Relaxed structures from a DFT study of the gas-phase insertion SiH(CH3)3 + SiH2 → CH3Si(CH3)2SiH3

They can include metastable forms and fragments. Learned potentials proposed many of the starting structures.

The reactants' complex (3 C, 12 H and 2 Si atoms, singlet), relaxed in ωB97X-D3(BJ):
17
pbc="F F F"
C -0.892 -0.317 1.641
H -1.983 -0.21 1.521
H -0.576 0.344 2.463
H -0.674 -1.355 1.93
Si -0.042 0.144 0.051
H 1.419 0.639 0.493
C -0.314 -1.076 -1.325
H -0.029 -2.094 -1.029
H -1.386 -1.068 -1.59
H 0.262 -0.799 -2.219
C -0.57 1.847 -0.514
H -1.636 1.837 -0.794
H 0.008 2.169 -1.394
H -0.433 2.597 0.28
Si 2.646 -0.463 0.573
H 1.627 -1.564 0.85
H 2.574 -0.631 -0.937
